Relaxed crystal structures

BaY2S4 (Cmcm), relaxed in r2SCAN+rVV10:
{"group": "Cmcm", "cell": {"a": 4.026, "b": 13.142, "c": 13.566}, "sites": [["Ba", "4c", 0, 0.3894, 0.25], ["Y", "8f", 0, 0.1347, 0.0671], ["S", "4c", 0, 0.0644, 0.25], ["S", "4b", 0, 0.5, 0], ["S", "8f", 0, 0.2328, 0.6107]]}

BaSc2S4 (Cmcm), relaxed in r2SCAN+rVV10:
{"group": "Cmcm", "cell": {"a": 3.867, "b": 12.53, "c": 13.045}, "sites": [["Ba", "4c", 0, 0.3915, 0.25], ["Sc", "8f", 0, 0.1358, 0.0656], ["S", "4c", 0, 0.0797, 0.25], ["S", "4b", 0, 0.5, 0], ["S", "8f", 0, 0.2348, 0.6059]]}

BaY2S4 (C2/m), relaxed in r2SCAN+rVV10:
{"group": "C2/m", "cell": {"a": 13.202, "b": 4.017, "c": 15.245, "beta": 116.12}, "sites": [["Ba", "4i", 0.3425, 0, 0.1636], ["Y", "2a", 0, 0, 0], ["Y", "2c", 0, 0, 0.5], ["Y", "4i", 0.1972, 0, 0.3608], ["S", "4i", 0.0346, 0, 0.193], ["S", "4i", 0.6531, 0, 0.0397], ["S", "4i", 0.8146, 0, 0.3287], ["S", "4i", 0.6078, 0, 0.4441]]}

Ba2Lu6S11 (C2/m), relaxed in r2SCAN+rVV10:
{"group": "C2/m", "cell": {"a": 12.871, "b": 3.917, "c": 18.358, "beta": 96.48}, "sites": [["Ba", "4i", 0.6402, 0, 0.1845], ["Lu", "4i", 0.873, 0, 0.049], ["Lu", "4i", 0.9206, 0, 0.3193], ["Lu", "4i", 0.2028, 0, 0.412], ["S", "2b", 0, 0.5, 0], ["S", "4i", 0.2457, 0, 0.08], ["S", "4i", 0.9588, 0, 0.1838], ["S", "4i", 0.2839, 0, 0.2874], ["S", "4i", 0.5637, 0, 0.3604], ["S", "4i", 0.8388, 0, 0.4501]]}

Ba2Sc2S5 (Ima2), relaxed in r2SCAN+rVV10:
{"group": "Ima2", "cell": {"a": 19.548, "b": 7.246, "c": 6.914}, "sites": [["Ba", "8c", 0.1041, 0.0224, 0.492], ["Sc", "4a", 0, 0, -0.0045], ["Sc", "4b", 0.25, 0.9228, 0.9406], ["S", "8c", 0.9903, 0.2523, 0.2435], ["S", "8c", 0.1375, 0.0482, 0.0064], ["S", "4b", 0.25, 0.8857, 0.5854]]}

BaSc2S4 (P21/m), relaxed in r2SCAN+rVV10:
{"group": "P2_1/m", "cell": {"a": 6.481, "b": 7.462, "c": 7.665, "beta": 105.5}, "sites": [["Ba", "2e", 0.6933, 0.25, 0.5057], ["Sc", "2a", 0, 0, 0], ["Sc", "2e", 0.4974, 0.25, 0.9881], ["S", "4f", 0.3975, 0.0043, 0.1984], ["S", "2e", 0.8902, 0.25, 0.1853], ["S", "2e", 0.1083, 0.25, 0.8064]]}

BaLa2S4 (C2/m), relaxed in r2SCAN+rVV10:
{"group": "C2/m", "cell": {"a": 13.991, "b": 4.213, "c": 15.543, "beta": 116.21}, "sites": [["Ba", "4i", 0.3384, 0, 0.1574], ["La", "2a", 0, 0, 0], ["La", "2c", 0, 0, 0.5], ["La", "4i", 0.1938, 0, 0.3545], ["S", "4i", 0.0146, 0, 0.1919], ["S", "4i", 0.6556, 0, 0.0433], ["S", "4i", 0.8123, 0, 0.3225], ["S", "4i", 0.6111, 0, 0.4469]]}

BaLu2S4 (Amm2), relaxed in r2SCAN+rVV10:
{"group": "Amm2", "cell": {"a": 5.217, "b": 3.861, "c": 18.607}, "sites": [["Ba", "2b", 0.5, 0, 0.2115], ["Lu", "2a", 0, 0, 0.0525], ["Lu", "2b", 0.5, 0, 0.4323], ["S", "2b", 0.5, 0, 0.0381], ["S", "2a", 0, 0, 0.4544], ["S", "2a", 0, 0, 0.6555], ["S", "2b", 0.5, 0, 0.8384]]}
